Tetragonal CsMg4N2As from first principles

This crystal was derived from CsZn4P2As (P4/mmm; itself a constructed crystal) by replacing P by N, then replacing Zn by Mg.

VASP relaxed the cell in r2SCAN, with PBE PAW potentials (N, Mg, As, Cs_sv), a 520 eV cutoff, Gaussian smearing of 0.1 eV. That geometry also served for the hybrid HSE06 (VASP). A copy was also relaxed with PBEsol (VASP) and the machine-learned potential PET-MAD-S 1.6.

Computing times, on virtual CPUs of a shared Intel Xeon server
Method | k-points | One run
r2SCAN (VASP) | 10×10×4 | not given
PBEsol (VASP) | 10×10×4 | not given
SCAN (GPAW) | 10×10×4 | 8.5 min on 6 CPUs
HSE06 (VASP) | 6×6×2 | not given
PET-MAD-S 1.6 | n/a | under 1 s on 1 CPU
One run is the wall time to compute the 8-atom cell from scratch, at fixed geometry with those k-points, plus any analysis of its bands, orbitals and charges, which differs between methods.

Optical values are for the mean permittivity over polarisations, from direct transitions, broadened by 0.1 eV or more, and lack excitons, local fields and phonons. They have a k-mesh of their own (18×18×8), which can leave them a few per cent off. For HSE06 they come from the transitions of r2SCAN, all moved by the difference between the direct gaps, which can jump by a few tenths of an eV where that gap changes its k-point or its bands. The onset of absorption is not the band gap. In tests on known crystals, it was typically 23% too low in PBEsol and 8% too low in r2SCAN, but 9% too high with the hybrid HSE06. In tests on transparent crystals, the index at 589 nm was typically 11% too high in PBEsol and 6% too high in r2SCAN, and 3 or 4% off with the hybrid HSE06.

The crystal is tetragonal (P4/mmm). Its primitive cell in extended XYZ format, in Å:
8
Lattice="4.0072 0 0 0 4.0072 0 0 0 9.984" pbc="T T T"
N 2.004 2.004 2.574
N 2.004 2.004 7.41
Mg 0 2.004 3.27
Mg 0 2.004 6.714
Mg 2.004 0 3.27
Mg 2.004 0 6.714
As 0 0 4.992
Cs 0 0 0

At 0 K, PBEsol finds almost no stiffness against one strain.

Band gap (eV): r2SCAN gives 0.85, HSE06 gives 1.15, PBEsol gives 0.35
Formation energy (eV/atom): r2SCAN gives −0.572, PBEsol gives −0.453, PET-MAD-S 1.6 gives −0.584
Volume per atom (Å³): r2SCAN gives 20.04, PBEsol gives 19.89, PET-MAD-S 1.6 gives 19.93
Onset of strong absorption (10 per μm), in eV: r2SCAN gives 2.82, HSE06 gives 3.07, PBEsol gives 2.33
Reflectance at 589 nm (%): r2SCAN gives 20.2, HSE06 gives 18.7, PBEsol gives 26.0
Refractive index at 589 nm: r2SCAN gives 2.63, HSE06 gives 2.51, PBEsol gives 3.05

In r2SCAN the gap is direct; the valence edge is mainly As p and N p.